Relaxed structures: R-3m PtCoO2(0001) on Fm-3m Au(111)

13 cells of PtCoO2(0001) on 12 of Au(111), with [7-5-20] along [1-21]; the film is strained by −0.8% and −0.8% in the plane and +0.5% along its normal. The learned potential PET-MAD placed the film on the substrate, for up to three pairs of terminations. DFT then relaxed up to 6 Å on each side of the interface, with the rest of the substrate held and the rest of the film rigid, and the same atoms of each slab alone.

The interface (60 Au, 26 Co, 52 O and 26 Pt atoms), relaxed in r2SCAN+rVV10:
164
Lattice="0 10.0714 0 -8.722 -5.0357 0 0 0 35.84" pbc="T T F"
Au -8.721 -3.36 6.983
Au -7.267 -0.842 6.983
Au -4.359 -0.842 6.983
Au -8.721 1.676 6.983
Au -5.813 1.676 6.983
Au -2.906 1.676 6.983
Au -7.267 4.194 6.983
Au -4.359 4.194 6.983
Au -1.452 4.194 6.983
Au -5.813 6.712 6.983
Au -2.906 6.712 6.983
Au -1.452 9.229 6.983
Au -7.268 -2.522 9.411
Au -5.814 -0.004 9.411
Au -2.907 -0.004 9.411
Au -7.268 2.514 9.411
Au -4.361 2.514 9.411
Au -1.453 2.514 9.411
Au -5.814 5.032 9.411
Au -2.907 5.032 9.411
Au 0 5.032 9.411
Au -4.361 7.549 9.411
Au -1.453 7.55 9.411
Au 0 10.067 9.411
Au -7.268 -4.196 11.782
Au -5.815 -1.679 11.782
Au -2.907 -1.679 11.782
Au -7.268 0.839 11.782
Au -4.361 0.839 11.782
Au -1.454 0.839 11.782
Au -5.815 3.357 11.782
Au -2.907 3.357 11.782
Au 0 3.357 11.782
Au -4.361 5.875 11.782
Au -1.454 5.875 11.782
Au 0 8.393 11.782
Au -7.266 -0.849 14.132
Au -1.451 -0.828 14.127
Au -5.796 1.673 14.096
Au -7.266 4.214 14.091
Au -4.346 4.202 14.125
Au -0.003 6.7 14.096
Au -5.808 -3.344 14.152
Au -4.345 -0.844 14.155
Au -2.888 1.686 14.159
Au -0.002 1.696 14.158
Au -1.454 4.188 14.165
Au -2.909 6.713 14.152
Au -7.277 2.535 16.405
Au -7.272 -2.534 16.541
Au -8.657 -0.005 16.488
Au -5.789 0.047 16.48
Au -2.939 0.025 16.536
Au -0.06 -0.034 16.486
Au -4.386 2.6 16.483
Au -5.861 5.056 16.472
Au -2.896 5.075 16.534
Au -1.445 7.528 16.476
Au -4.372 -2.494 16.592
Au -1.464 2.527 16.597
Pt -5.942 -2.881 18.919
Pt -8.632 -2.088 18.911
Pt -3.934 -0.94 18.914
Pt -1.918 0.984 18.913
Pt -2.61 3.705 18.907
Pt -3.242 6.406 18.914
Pt -6.622 -0.154 18.955
Pt -4.613 1.773 18.954
Pt -7.287 2.546 18.986
Pt -5.291 4.477 18.955
Pt -7.96 5.254 18.957
Pt -0.571 5.651 18.951
Pt -1.238 8.348 18.952
O -5.938 -2.878 21.014
O -8.629 -2.095 21.012
O -3.933 -0.943 21.013
O -6.627 -0.167 21.034
O -1.913 0.994 21.012
O -4.607 1.756 21.035
O -2.595 3.703 21.014
O -5.263 4.473 21.035
O -7.941 5.262 21.034
O -0.587 5.656 21.036
O -3.258 6.424 21.015
O -1.241 8.369 21.034
O -7.285 2.546 21.053
Co -7.506 -3.258 21.988
Co -5.497 -1.329 21.987
Co -8.187 -0.551 21.995
Co -0.795 -0.16 21.994
Co -3.48 0.605 21.989
Co -6.168 1.379 22.004
Co -1.471 2.547 21.985
Co -4.152 3.315 21.995
Co -6.833 4.097 22.003
Co -2.146 5.257 21.99
Co -4.822 6.033 21.988
Co -0.132 7.198 22.004
Co -2.813 7.972 21.987
O -4.377 -2.489 22.968
O -7.063 -1.712 22.971
O -2.362 -0.552 22.971
O -5.045 0.216 22.973
O -7.738 0.995 22.979
O -0.349 1.392 22.971
O -3.031 2.152 22.971
O -5.716 2.93 22.979
O -8.402 3.715 22.978
O -1.031 4.094 22.972
O -3.708 4.868 22.972
O -6.387 5.652 22.973
O -1.702 6.808 22.974
Pt -4.377 -2.487 24.979
Pt -7.06 -1.713 24.979
Pt -2.364 -0.55 24.979
Pt -5.047 0.224 24.979
Pt -7.731 0.999 24.979
Pt -0.351 1.386 24.979
Pt -3.035 2.161 24.979
Pt -5.718 2.936 24.979
Pt -8.402 3.71 24.979
Pt -1.022 4.098 24.979
Pt -3.706 4.872 24.979
Pt -6.389 5.647 24.979
Pt -1.693 6.809 24.979
O -4.373 -2.483 26.947
O -7.057 -1.709 26.947
O -2.361 -0.546 26.947
O -5.044 0.228 26.947
O -7.728 1.003 26.947
O -0.348 1.39 26.947
O -3.031 2.165 26.947
O -5.715 2.94 26.947
O -8.399 3.715 26.947
O -1.019 4.102 26.947
O -3.702 4.877 26.947
O -6.386 5.651 26.947
O -1.69 6.814 26.947
Co -5.94 -2.871 27.955
Co -8.624 -2.097 27.955
Co -3.927 -0.935 27.955
Co -6.611 -0.16 27.955
Co -1.914 1.002 27.955
Co -4.598 1.777 27.955
Co -7.282 2.552 27.955
Co -2.585 3.714 27.955
Co -5.269 4.488 27.955
Co -7.953 5.263 27.955
Co -0.573 5.651 27.955
Co -3.256 6.425 27.955
Co -1.243 8.362 27.955
O -7.505 -3.259 28.835
O -5.492 -1.322 28.835
O -8.176 -0.547 28.835
O -0.796 -0.16 28.835
O -3.48 0.615 28.835
O -6.163 1.389 28.835
O -1.467 2.551 28.835
O -4.151 3.326 28.835
O -6.834 4.101 28.835
O -2.138 5.263 28.835
O -4.822 6.038 28.835
O -0.125 7.2 28.835
O -2.809 7.974 28.835

The strained slab of R-3m PtCoO2(0001) alone (26 Co, 52 O and 26 Pt atoms), relaxed in r2SCAN+rVV10:
104
Lattice="0 10.0714 0 -8.722 -5.0357 0 0 0 23.04" pbc="T T F"
Pt -5.958 -2.879 6.593
Pt -8.641 -2.105 6.593
Pt -3.945 -0.943 6.593
Pt -6.628 -0.168 6.593
Pt -1.932 0.994 6.593
Pt -4.616 1.769 6.593
Pt -7.299 2.544 6.593
Pt -2.603 3.706 6.593
Pt -5.287 4.48 6.593
Pt -7.97 5.255 6.593
Pt -0.59 5.643 6.593
Pt -3.274 6.417 6.593
Pt -1.261 8.354 6.593
O -5.947 -2.881 8.652
O -8.63 -2.106 8.652
O -3.934 -0.944 8.651
O -6.618 -0.169 8.652
O -1.921 0.993 8.652
O -4.605 1.768 8.652
O -7.288 2.542 8.651
O -2.592 3.704 8.651
O -5.276 4.479 8.652
O -7.959 5.254 8.652
O -0.579 5.641 8.652
O -3.263 6.416 8.652
O -1.251 8.352 8.652
Co -7.512 -3.268 9.624
Co -5.499 -1.331 9.624
Co -8.183 -0.557 9.624
Co -0.803 -0.169 9.624
Co -3.486 0.605 9.624
Co -6.17 1.38 9.624
Co -1.474 2.542 9.624
Co -4.157 3.317 9.624
Co -6.841 4.091 9.624
Co -2.145 5.254 9.624
Co -4.828 6.028 9.624
Co -0.132 7.191 9.624
Co -2.816 7.965 9.624
O -4.381 -2.494 10.606
O -7.064 -1.719 10.606
O -2.368 -0.557 10.606
O -5.052 0.218 10.606
O -7.735 0.992 10.606
O -0.355 1.38 10.606
O -3.039 2.154 10.606
O -5.722 2.929 10.606
O -8.406 3.704 10.606
O -1.026 4.091 10.606
O -3.71 4.866 10.606
O -6.393 5.641 10.606
O -1.697 6.803 10.606
Pt -4.38 -2.492 12.612
Pt -7.063 -1.718 12.612
Pt -2.367 -0.555 12.612
Pt -5.051 0.219 12.612
Pt -7.734 0.994 12.612
Pt -0.354 1.381 12.612
Pt -3.038 2.156 12.612
Pt -5.722 2.931 12.612
Pt -8.405 3.705 12.612
Pt -1.025 4.093 12.612
Pt -3.709 4.868 12.612
Pt -6.392 5.642 12.612
Pt -1.696 6.804 12.612
O -4.377 -2.488 14.581
O -7.06 -1.713 14.581
O -2.364 -0.551 14.581
O -5.047 0.223 14.581
O -7.731 0.998 14.581
O -0.351 1.385 14.581
O -3.035 2.16 14.581
O -5.718 2.935 14.581
O -8.402 3.71 14.581
O -1.022 4.097 14.581
O -3.705 4.872 14.581
O -6.389 5.646 14.581
O -1.693 6.809 14.581
Co -5.943 -2.876 15.589
Co -8.627 -2.102 15.589
Co -3.93 -0.939 15.589
Co -6.614 -0.165 15.589
Co -1.917 0.997 15.589
Co -4.601 1.772 15.589
Co -7.285 2.547 15.589
Co -2.588 3.709 15.589
Co -5.272 4.484 15.589
Co -7.956 5.258 15.589
Co -0.576 5.646 15.589
Co -3.259 6.42 15.589
Co -1.247 8.357 15.589
O -7.508 -3.264 16.469
O -5.496 -1.327 16.469
O -8.18 -0.552 16.469
O -0.799 -0.165 16.469
O -3.483 0.61 16.469
O -6.167 1.384 16.469
O -1.47 2.546 16.469
O -4.154 3.321 16.469
O -6.838 4.096 16.469
O -2.141 5.258 16.469
O -4.825 6.033 16.469
O -0.128 7.195 16.469
O -2.812 7.97 16.469
